Crystal record: Ti3Mn5Co3Zn (P3m1)

This crystal was modelled from Nb3Mn5Co3Al (P3m1; itself a constructed crystal) by replacing Al by Zn, then replacing Nb by Ti.

Structure relaxed by PBEsol in our DFT code. Relaxed separately: the machine-learned potential SevenNet-l3i5.

Computing times, on virtual CPUs of a shared AMD EPYC server
Method | k-points | One run
PBEsol (our DFT code) | 8×8×4 | 2 min on 1 CPU
r2SCAN (VASP) | 8×8×4 | not given
SevenNet-l3i5 | n/a | under 1 s on 1 CPU
PBEsol+DMFT (w2dynamics) | 8×8×4 | not given
One run is the wall time to compute the 12-atom cell from scratch, at fixed geometry with those k-points, plus any analysis of its bands, orbitals and charges, which differs between methods. DMFT's k-points and times are for primitive cells, which can have fewer atoms, and one run covers its bands and all the iterations of its loop.

The formation energy's elemental references include antiferromagnetic fcc Mn. Bulk Ti3Mn5Co3Zn was computed with parallel spins. At its relaxed geometry under PBEsol, the lower of two antiparallel starts ends about 25 meV per magnetic atom higher, and no other order was tried.

{"space_group": "P3m1 (No. 156)", "abc_angstrom": [4.664, 4.664, 7.561], "angles": [90, 90, 120], "sites": [["Zn", "1b", 0.3333, 0.6667, 0.8752], ["Mn", "1c", 0.6667, 0.3333, 0.4322], ["Mn", "1c", 0.6667, 0.3333, 0.9348], ["Mn", "3d", 0.3192, 0.1596, 0.6878], ["Co", "3d", 0.0092, 0.5046, 0.1875], ["Ti", "1a", 0, 0, 0.9989], ["Ti", "1a", 0, 0, 0.3687], ["Ti", "1b", 0.3333, 0.6667, 0.5058]]}

At 0 K, SevenNet-l3i5 finds no imaginary vibration in a supercell of 48 atoms.

Formation energy (eV/atom): PBEsol gives −0.267, SevenNet-l3i5 gives −0.285
Spin moment per atom (μB): PBEsol gives 0.19
Volume per atom (Å³): PBEsol gives 11.87, SevenNet-l3i5 gives 12.40
Bulk modulus (GPa): SevenNet-l3i5 gives 179

It has no band gap in PBEsol, and the states at the Fermi level are mainly Mn d and Co d. The hybrid HSE06 in our DFT code has no result, as its electronic state failed the program's own checks. The hybrid HSE12s in our DFT code has no result, as its electronic state failed the program's own checks. Dynamical mean-field theory (PBEsol+DMFT in w2dynamics; U = 7.3 eV and J = 0.88 eV on Co d; U = 6 eV and J = 0.76 eV on Mn d; U = 3.7 eV and J = 0.57 eV on Ti d) describes the paramagnet at 600 K. Such results depend on U and J. The paramagnet is a Fermi liquid. It has a mass enhancement of 1.6 and unscreened d moments of up to 0.9 μB.